Relaxed point defects in Ti2Sn3O10 (Cmm2)

Each is one defect in a periodic cell, named by the atoms that it adds and removes. Nearby atoms may have rearranged, and its site needn't be the most stable one. Unless it was free, the lattice is the bulk crystal's, which may come from another functional.

Ir in place of one Sn atom (IrO80Sn23Ti16, charge -1), loosely relaxed in r2SCAN:
120
Lattice="6.6335 -6.643 0 -6.6335 -6.643 0 0 0 -15.5516" pbc="T T T"
O 0.001 -12.04 -14.039
Sn 0.001 -9.963 -14.031
O -3.31 -8.719 -14.044
O 3.312 -8.719 -14.044
O 0.001 -7.886 -14.039
Sn -3.315 -6.642 -14.036
Sn 3.318 -6.642 -14.036
O 0.001 -5.396 -14.039
O -3.322 -4.565 -14.045
O 3.324 -4.565 -14.045
Sn 0.001 -3.32 -14.037
O 0.001 -1.244 -14.039
Ti 0.001 -13.279 -12.519
Ti -3.309 -9.963 -12.527
O -1.343 -9.964 -12.485
O 1.345 -9.964 -12.485
Ti 3.312 -9.964 -12.527
O -4.663 -6.642 -12.499
O -1.969 -6.641 -12.499
Ti 0.001 -6.646 -12.52
O 1.97 -6.641 -12.499
O 4.665 -6.642 -12.5
O -1.348 -3.32 -12.501
O 1.35 -3.32 -12.501
O 0 -12.021 -10.998
O -3.316 -8.693 -11.007
O 3.318 -8.692 -11.006
O 0.001 -7.905 -10.997
O 0.001 -5.371 -11.001
O -3.314 -4.591 -11.007
O 3.317 -4.592 -11.006
O 0.001 -1.269 -11.001
Sn 0.002 -9.963 -10.892
Sn -3.315 -6.642 -10.931
Sn 3.318 -6.642 -10.932
Sn 0.002 -3.319 -10.931
Sn -3.297 -9.965 -9.367
Sn 3.3 -9.964 -9.367
Sn 0 -6.639 -9.356
Sn 0.002 -0.002 -9.354
O -1.268 -9.964 -9.297
O 1.27 -9.965 -9.297
O -2.044 -6.652 -9.324
O 2.046 -6.652 -9.323
O -4.587 -6.63 -9.324
O 4.589 -6.63 -9.324
O -1.28 -3.32 -9.327
O 1.282 -3.319 -9.327
O -3.331 -8.637 -7.771
O 3.333 -8.636 -7.771
Ti -3.317 -6.645 -7.791
Ti 3.316 -6.646 -7.796
O 0.001 -5.308 -7.778
O -3.299 -4.646 -7.768
O 3.302 -4.647 -7.768
Ti 0.001 -3.336 -7.799
O 0.001 -1.324 -7.775
O 0.001 -11.96 -7.749
Ti 0.001 -9.981 -7.658
O 0.002 -7.962 -7.749
O -1.378 -9.961 -6.364
O 1.381 -9.963 -6.365
O -4.632 -6.643 -6.384
O -1.997 -6.646 -6.385
O 2 -6.644 -6.384
O 4.635 -6.643 -6.383
O -1.31 -3.318 -6.372
O 1.313 -3.319 -6.372
Ti -0.003 -13.275 -6.315
Ti 0.003 -6.694 -6.315
Ti -3.3 -3.324 -6.339
Ti 3.303 -3.322 -6.34
O 0.001 -12.007 -4.84
Ir 0.004 -9.967 -4.836
O -3.346 -8.687 -4.814
O 3.347 -8.687 -4.813
O 0.001 -7.923 -4.832
Sn -3.315 -6.642 -4.797
Sn 3.318 -6.642 -4.798
O 0.001 -5.381 -4.796
O -3.283 -4.597 -4.815
O 3.287 -4.597 -4.814
Sn 0.001 -3.327 -4.786
O 0.002 -1.264 -4.797
Sn 0.002 -13.249 -3.18
Sn -3.288 -9.963 -3.19
O -1.269 -9.967 -3.215
O 1.271 -9.97 -3.214
Sn 3.29 -9.963 -3.19
O -2.028 -6.657 -3.183
Sn 0.002 -6.665 -3.176
O 2.03 -6.655 -3.183
O -4.603 -6.628 -3.183
O 4.606 -6.629 -3.184
O -1.299 -3.32 -3.181
O 1.301 -3.321 -3.181
Sn 0.001 -9.961 -1.609
Sn -3.316 -6.642 -1.589
Sn 3.319 -6.642 -1.59
Sn 0.001 -3.317 -1.595
O 0.001 -12.015 -1.518
O -3.305 -8.696 -1.536
O 3.307 -8.696 -1.536
O 0.002 -7.909 -1.521
O 0.001 -5.376 -1.532
O -3.325 -4.588 -1.536
O 3.329 -4.588 -1.536
O 0.002 -1.259 -1.537
Ti -3.309 -9.964 -0.01
O -1.344 -9.962 -0.027
O 1.346 -9.962 -0.028
Ti 3.31 -9.963 -0.01
O -4.661 -6.65 -0.025
O 4.663 -6.65 -0.025
O -1.97 -6.635 -0.025
Ti 0.001 -6.634 -0.004
O 1.972 -6.634 -0.026
O -1.346 -3.318 -0.029
O 1.348 -3.319 -0.029
Ti 0.001 -0.007 -0.004

Ir in place of one Sn atom (IrO80Sn23Ti16, charge +1, atomic moments summing to 1.9 μB), loosely relaxed in r2SCAN:
120
Lattice="6.6335 -6.643 0 -6.6335 -6.643 0 0 0 -15.5516" pbc="T T T"
Ti 0.001 -0.007 -15.55
O 0.001 -12.043 -14.04
Sn 0.001 -9.963 -14.032
O -3.314 -8.721 -14.043
O 3.316 -8.721 -14.043
O 0.001 -7.884 -14.04
Sn -3.316 -6.642 -14.038
Sn 3.318 -6.642 -14.038
O 0.001 -5.396 -14.042
O -3.318 -4.564 -14.044
O 3.32 -4.564 -14.044
Sn 0.001 -3.32 -14.039
O 0.001 -1.245 -14.042
Ti -3.314 -9.963 -12.531
O -1.35 -9.964 -12.494
O 1.351 -9.964 -12.495
Ti 3.316 -9.964 -12.531
O -4.664 -6.645 -12.497
O -1.967 -6.639 -12.498
Ti 0.001 -6.639 -12.538
O 1.969 -6.639 -12.498
O 4.667 -6.644 -12.498
O -1.347 -3.321 -12.497
O 1.349 -3.321 -12.498
Ti 0.001 -0.001 -12.538
O 0.001 -12.01 -11.002
O -3.317 -8.693 -10.992
O 3.318 -8.692 -10.991
O 0.001 -7.918 -11.002
O 0.001 -5.372 -10.988
O -3.315 -4.591 -10.991
O 3.317 -4.592 -10.99
O 0.001 -1.27 -10.989
Sn 0.001 -9.964 -10.93
Sn -3.315 -6.642 -10.934
Sn 3.318 -6.642 -10.935
Sn 0.002 -3.321 -10.936
Sn 0.001 -13.263 -9.38
Sn -3.304 -9.963 -9.366
Sn 3.306 -9.963 -9.366
Sn 0 -6.668 -9.379
O -1.264 -9.963 -9.304
O 1.266 -9.963 -9.303
O -4.587 -6.64 -9.307
O -2.045 -6.643 -9.307
O 2.047 -6.643 -9.306
O 4.589 -6.641 -9.307
O -1.271 -3.321 -9.3
O 1.274 -3.32 -9.3
O 0.001 -11.949 -7.752
Ti 0.001 -9.98 -7.773
Ti -3.317 -6.644 -7.801
Ti 3.317 -6.644 -7.804
O 0.001 -5.325 -7.77
Ti 0.001 -3.335 -7.822
O 0.001 -1.314 -7.77
O -3.304 -8.645 -7.748
O 3.307 -8.643 -7.748
O 0.001 -7.976 -7.75
O -3.328 -4.638 -7.747
O 3.33 -4.639 -7.747
O -4.647 -6.638 -6.376
O -1.985 -6.646 -6.377
Ti 0.001 -6.624 -6.367
O 1.987 -6.646 -6.376
O 4.651 -6.638 -6.375
O -1.31 -3.319 -6.366
O 1.312 -3.32 -6.367
Ti -0.002 -0.049 -6.366
O -1.295 -9.964 -6.321
O 1.297 -9.964 -6.322
Ti -3.276 -3.322 -6.324
Ti 3.278 -3.322 -6.324
O 0.001 -11.91 -4.801
Ir 0.003 -9.967 -4.794
O -3.328 -8.692 -4.816
O 3.33 -8.691 -4.815
O 0.001 -8.016 -4.805
Sn -3.315 -6.642 -4.798
Sn 3.318 -6.641 -4.798
O 0.001 -5.416 -4.813
O -3.303 -4.591 -4.815
O 3.306 -4.591 -4.815
Sn 0.002 -3.327 -4.785
O 0.002 -1.228 -4.812
Sn 0.002 -13.263 -3.16
Sn -3.31 -9.962 -3.182
O -1.251 -9.963 -3.237
O 1.254 -9.963 -3.236
Sn 3.312 -9.962 -3.182
O -2.023 -6.663 -3.195
Sn 0.002 -6.66 -3.162
O 2.026 -6.663 -3.195
O -4.608 -6.621 -3.195
O 4.612 -6.621 -3.195
O -1.286 -3.32 -3.193
O 1.289 -3.32 -3.193
Sn 0.001 -9.962 -1.578
Sn -3.315 -6.642 -1.591
Sn 3.318 -6.642 -1.59
O 3.338 -4.586 -1.55
Sn 0.001 -3.319 -1.588
O 0.001 -12.006 -1.532
O -3.296 -8.697 -1.549
O 3.299 -8.697 -1.549
O 0.001 -7.919 -1.534
O 0.001 -5.376 -1.537
O -3.334 -4.586 -1.55
O 0.002 -1.264 -1.538
Ti -3.315 -9.964 0
O -1.346 -9.963 -0.025
O 1.349 -9.963 -0.025
O -4.663 -6.649 -0.03
O -1.968 -6.635 -0.03
Ti 0.001 -6.634 0.001
O 1.971 -6.635 -0.03
O 4.665 -6.649 -0.03
Ti -3.317 -3.32 0.001
O -1.348 -3.32 -0.031
O 1.351 -3.32 -0.031

Ir in place of one Sn atom (IrO80Sn23Ti16, charge +3), loosely relaxed in r2SCAN:
120
Lattice="6.6335 -6.643 0 -6.6335 -6.643 0 0 0 -15.5516" pbc="T T T"
O -1.283 -9.966 -15.492
O 1.281 -9.968 -15.493
Ti -3.269 -3.324 -15.539
Ti 3.265 -3.324 -15.54
O -0.002 -11.842 -14.033
Ir -0.001 -9.971 -14.023
O -3.318 -8.724 -14.032
O 3.314 -8.724 -14.032
O 0 -8.094 -14.032
Sn -3.319 -6.646 -14.027
Sn 3.317 -6.646 -14.026
O -0.002 -5.46 -14.035
O -3.317 -4.569 -14.032
O 3.319 -4.569 -14.032
Sn 0 -3.326 -14.025
O 0 -1.192 -14.034
O -1.283 -9.966 -12.56
O 1.281 -9.968 -12.562
O -1.957 -6.662 -12.503
O 1.955 -6.661 -12.503
O -4.679 -6.633 -12.502
Ti -0.001 -6.595 -12.451
O 4.677 -6.635 -12.502
Ti -3.261 -3.325 -12.529
O -1.331 -3.323 -12.49
O 1.331 -3.326 -12.491
Ti 3.263 -3.325 -12.529
Ti -0.001 -0.065 -12.445
O -0.001 -12.014 -11.008
O -3.289 -8.708 -11.026
O 3.286 -8.708 -11.026
O 0.001 -7.925 -11.006
O -0.002 -5.388 -10.994
O -3.345 -4.587 -11.027
O 3.345 -4.587 -11.027
O 0 -1.267 -10.991
Sn 0.001 -9.97 -10.896
Sn -3.317 -6.647 -10.927
Sn 3.315 -6.648 -10.927
Sn 0.002 -3.329 -10.902
Sn -3.319 -3.327 -9.36
Sn 3.321 -3.328 -9.36
Sn -0.001 -13.257 -9.333
O -1.274 -9.97 -9.312
O 1.274 -9.971 -9.311
Sn -0.001 -6.678 -9.335
O -4.593 -6.649 -9.325
O -2.042 -6.644 -9.325
O 2.041 -6.643 -9.325
O 4.591 -6.649 -9.325
O -1.277 -3.326 -9.325
O 1.278 -3.327 -9.324
Ti 0.001 -9.965 -7.775
O -3.319 -8.643 -7.764
O 3.318 -8.643 -7.765
Ti -3.317 -6.648 -7.784
Ti 3.316 -6.648 -7.784
O -0.001 -5.323 -7.765
O -3.316 -4.651 -7.763
O 3.316 -4.651 -7.762
Ti 0.001 -3.322 -7.774
O 0 -1.329 -7.765
O 0 -11.957 -7.743
O 0 -7.98 -7.745
O -1.329 -9.968 -6.374
O 1.328 -9.968 -6.373
O -4.642 -6.651 -6.375
O 4.641 -6.652 -6.375
O -1.993 -6.643 -6.375
O 1.992 -6.643 -6.375
O -1.321 -3.325 -6.374
O 1.321 -3.325 -6.374
Ti 0 -6.628 -6.331
Ti -3.32 -3.326 -6.334
Ti 3.321 -3.326 -6.334
Ti 0 -0.017 -6.331
O -0.003 -12.011 -4.815
Sn -0.002 -9.968 -4.794
O -3.319 -8.698 -4.799
O 3.317 -8.698 -4.8
O -0.002 -7.924 -4.815
Sn -3.317 -6.648 -4.786
Sn 3.317 -6.648 -4.786
O -0.001 -5.376 -4.799
O -3.316 -4.597 -4.801
O 3.315 -4.597 -4.8
Sn -0.001 -3.325 -4.786
O 0 -1.273 -4.798
Sn -0.001 -13.259 -3.191
O -1.29 -9.969 -3.172
O 1.288 -9.97 -3.173
O -4.609 -6.652 -3.162
Sn -0.001 -6.677 -3.192
O 4.608 -6.655 -3.162
O -2.026 -6.639 -3.162
O 2.025 -6.64 -3.163
Sn -3.322 -3.326 -3.169
O -1.293 -3.325 -3.162
O 1.291 -3.326 -3.161
Sn 3.32 -3.326 -3.169
Sn -0.002 -9.969 -1.6
Sn -3.317 -6.647 -1.575
Sn 3.316 -6.647 -1.576
Sn -0.003 -3.327 -1.595
O -0.002 -12.014 -1.509
O -3.292 -8.709 -1.491
O 3.29 -8.709 -1.49
O -0.001 -7.924 -1.511
O -0.001 -5.387 -1.521
O -3.342 -4.585 -1.489
O 3.343 -4.585 -1.489
O 0.001 -1.266 -1.522
Ti -0.001 -6.597 -0.068
Ti -0.001 -0.059 -0.071
O -1.958 -6.664 -0.004
O 1.957 -6.662 -0.004
O -4.678 -6.63 -0.005
O 4.676 -6.632 -0.005
O -1.332 -3.323 -0.012
O 1.33 -3.326 -0.013

Ir in place of one Sn atom (IrO80Sn23Ti16, atomic moments summing to 0.9 μB), loosely relaxed in r2SCAN:
120
Lattice="6.6335 -6.643 0 -6.6335 -6.643 0 0 0 -15.5516" pbc="T T T"
O 0.001 -12.043 -14.04
Sn 0.001 -9.963 -14.03
O -3.312 -8.72 -14.042
O 3.314 -8.72 -14.042
O 0.001 -7.884 -14.04
Sn -3.316 -6.643 -14.037
Sn 3.318 -6.643 -14.037
O 0.001 -5.396 -14.041
O -3.319 -4.565 -14.043
O 3.321 -4.565 -14.043
Sn 0.001 -3.32 -14.039
O 0.001 -1.245 -14.041
Ti 0.001 -13.282 -12.532
Ti -3.312 -9.963 -12.528
O -1.347 -9.964 -12.489
O 1.349 -9.964 -12.49
Ti 3.314 -9.964 -12.528
O -4.664 -6.644 -12.498
O -1.968 -6.64 -12.499
Ti 0.001 -6.644 -12.531
O 1.97 -6.64 -12.499
O 4.666 -6.644 -12.499
O -1.347 -3.321 -12.498
O 1.349 -3.321 -12.499
O 0.001 -12.015 -11.004
O -3.318 -8.692 -10.997
O 3.319 -8.692 -10.997
O 0.001 -7.912 -11.003
O 0.001 -5.372 -10.993
O -3.314 -4.592 -10.997
O 3.316 -4.593 -10.997
O 0.001 -1.27 -10.993
Sn 0.002 -9.963 -10.912
Sn -3.315 -6.642 -10.935
Sn 3.318 -6.642 -10.935
Sn 0.002 -3.32 -10.932
Sn 0.001 -13.27 -9.373
Sn -3.298 -9.964 -9.366
Sn 3.301 -9.964 -9.366
Sn 0.001 -6.658 -9.371
O -1.264 -9.964 -9.301
O 1.267 -9.964 -9.3
O -4.586 -6.635 -9.314
O -2.045 -6.648 -9.314
O 2.047 -6.648 -9.314
O 4.588 -6.635 -9.314
O -1.275 -3.32 -9.309
O 1.278 -3.32 -9.309
O 0.001 -11.955 -7.756
O -3.322 -8.639 -7.759
O 3.324 -8.639 -7.759
O 0.001 -7.968 -7.753
Ti -3.317 -6.644 -7.8
Ti 3.317 -6.644 -7.801
O 0.001 -5.319 -7.774
O -3.309 -4.644 -7.757
O 3.311 -4.645 -7.757
Ti 0.001 -3.337 -7.811
O 0.001 -1.314 -7.772
Ti 0.001 -9.979 -7.705
O -1.342 -9.963 -6.353
O 1.344 -9.963 -6.353
O -4.642 -6.637 -6.378
O -1.989 -6.649 -6.378
O 1.991 -6.649 -6.378
O 4.644 -6.637 -6.377
O -1.31 -3.318 -6.369
O 1.313 -3.319 -6.369
Ti -0.001 -0.025 -6.353
Ti 0.001 -6.65 -6.349
Ti -3.294 -3.322 -6.33
Ti 3.296 -3.322 -6.33
O 0.002 -11.95 -4.82
Ir 0.001 -9.967 -4.804
O -3.338 -8.69 -4.814
O 3.34 -8.69 -4.814
O 0.002 -7.975 -4.821
Sn -3.315 -6.642 -4.797
Sn 3.318 -6.642 -4.796
O 0.001 -5.403 -4.808
O -3.293 -4.593 -4.814
O 3.295 -4.593 -4.815
Sn 0.002 -3.325 -4.785
O 0.001 -1.239 -4.809
Sn 0.001 -13.245 -3.172
Sn -3.298 -9.963 -3.183
O -1.263 -9.965 -3.22
O 1.266 -9.965 -3.221
Sn 3.301 -9.963 -3.182
O -2.026 -6.659 -3.189
Sn 0.001 -6.675 -3.171
O 2.029 -6.659 -3.189
O -4.605 -6.625 -3.19
O 4.608 -6.625 -3.189
O -1.292 -3.32 -3.189
O 1.295 -3.32 -3.188
Sn 0.001 -9.962 -1.593
Sn -3.316 -6.642 -1.589
Sn 3.318 -6.642 -1.589
Sn 0.001 -3.319 -1.591
O 0.002 -12.01 -1.52
O -3.301 -8.696 -1.542
O 3.304 -8.696 -1.542
O 0.002 -7.915 -1.523
O 0.001 -5.378 -1.54
O -3.329 -4.588 -1.542
O 3.332 -4.588 -1.542
O 0.002 -1.26 -1.542
Ti -3.311 -9.964 -0.004
O -1.346 -9.963 -0.024
O 1.348 -9.963 -0.025
Ti 3.313 -9.964 -0.004
O -4.662 -6.651 -0.027
O 4.664 -6.651 -0.027
O -1.969 -6.635 -0.027
Ti 0.001 -6.632 -0.004
O 1.972 -6.634 -0.027
O -1.347 -3.319 -0.03
O 1.349 -3.319 -0.03
Ti 0.001 -0.01 -0.004

Ir in place of one Sn atom (IrO80Sn23Ti16, charge +2, atomic moments summing to 0.9 μB), loosely relaxed in r2SCAN:
120
Lattice="6.6335 -6.643 0 -6.6335 -6.643 0 0 0 -15.5516" pbc="T T T"
O -1.296 -9.963 -15.507
O 1.293 -9.963 -15.507
Ti -3.286 -3.319 -15.542
Ti 3.281 -3.319 -15.543
O -0.003 -11.868 -14.036
Ir -0.003 -9.961 -14.028
O -3.318 -8.718 -14.037
O 3.315 -8.717 -14.037
O -0.003 -8.06 -14.036
Sn -3.319 -6.642 -14.033
Sn 3.313 -6.641 -14.033
O -0.002 -5.451 -14.04
O -3.318 -4.565 -14.037
O 3.315 -4.565 -14.037
Sn 0.002 -3.318 -14.031
O -0.002 -1.188 -14.04
O -1.3 -9.963 -12.554
O 1.292 -9.963 -12.558
O -1.961 -6.654 -12.505
O 1.956 -6.655 -12.506
O -4.677 -6.626 -12.506
Ti -0.003 -6.608 -12.47
O 4.672 -6.627 -12.505
Ti -3.278 -3.32 -12.533
O -1.338 -3.319 -12.499
O 1.336 -3.32 -12.499
Ti 3.288 -3.32 -12.532
Ti -0.002 -0.027 -12.472
O -0.002 -12.009 -11.003
O -3.296 -8.699 -11.025
O 3.29 -8.699 -11.026
O -0.002 -7.916 -11.002
O -0.002 -5.38 -11.006
O -3.343 -4.583 -11.026
O 3.338 -4.583 -11.025
O -0.002 -1.258 -11.006
Sn 0 -9.962 -10.918
Sn -3.321 -6.641 -10.932
Sn 3.313 -6.641 -10.933
Sn 0.003 -3.318 -10.918
Sn -0.003 -13.264 -9.351
Sn -3.315 -9.962 -9.368
Sn 3.314 -9.962 -9.369
O -1.274 -9.962 -9.32
O 1.272 -9.963 -9.319
Sn -0.003 -6.661 -9.35
O -4.593 -6.647 -9.327
O -2.046 -6.635 -9.328
O 2.04 -6.635 -9.327
O 4.588 -6.647 -9.328
O -1.276 -3.319 -9.332
O 1.275 -3.319 -9.329
O -0.003 -11.955 -7.756
Ti -0.002 -9.964 -7.786
O -3.318 -8.638 -7.768
O 3.315 -8.639 -7.769
O -0.003 -7.97 -7.755
Ti -3.318 -6.641 -7.79
Ti 3.315 -6.641 -7.79
O -0.003 -5.316 -7.77
O -3.318 -4.643 -7.769
O 3.316 -4.643 -7.768
Ti -0.003 -3.32 -7.783
O -0.003 -1.323 -7.77
O -1.327 -9.963 -6.379
O 1.323 -9.963 -6.379
O -4.643 -6.643 -6.38
O -1.996 -6.638 -6.379
O 1.991 -6.638 -6.38
O 4.638 -6.644 -6.379
O -1.323 -3.319 -6.379
O 1.319 -3.32 -6.38
Ti -3.316 -9.962 -6.341
Ti 3.312 -9.962 -6.341
Ti -0.002 -6.633 -6.341
Ti -0.002 -0.007 -6.341
O -0.003 -12.009 -4.818
Sn -0.003 -9.963 -4.796
O -3.32 -8.692 -4.804
O 3.314 -8.692 -4.805
O -0.003 -7.916 -4.818
Sn -3.32 -6.64 -4.79
Sn 3.313 -6.64 -4.79
O -0.002 -5.37 -4.805
O -3.319 -4.589 -4.804
O 3.314 -4.589 -4.804
Sn -0.001 -3.32 -4.79
O -0.002 -1.269 -4.805
Sn -0.003 -13.263 -3.19
Sn -3.316 -9.962 -3.169
O -1.291 -9.961 -3.175
O 1.285 -9.962 -3.175
Sn 3.31 -9.962 -3.17
Sn -0.003 -6.661 -3.191
O -4.61 -6.649 -3.17
O -2.03 -6.633 -3.17
O 2.023 -6.633 -3.17
O 4.604 -6.649 -3.17
O -1.294 -3.319 -3.167
O 1.288 -3.319 -3.166
Sn -0.002 -9.962 -1.59
Sn -3.32 -6.64 -1.579
Sn 3.314 -6.64 -1.578
Sn -0.004 -3.318 -1.59
O -0.003 -12.01 -1.526
O -3.297 -8.7 -1.5
O 3.293 -8.7 -1.5
O -0.002 -7.914 -1.526
O -0.003 -5.38 -1.522
O -3.34 -4.581 -1.5
O 3.337 -4.581 -1.5
O -0.003 -1.258 -1.522
Ti -0.002 -6.608 -0.063
Ti -0.002 -0.026 -0.06
O -1.961 -6.656 -0.012
O 1.957 -6.656 -0.011
O -4.676 -6.626 -0.011
O 4.672 -6.626 -0.011
O -1.338 -3.32 -0.013
O 1.335 -3.32 -0.017
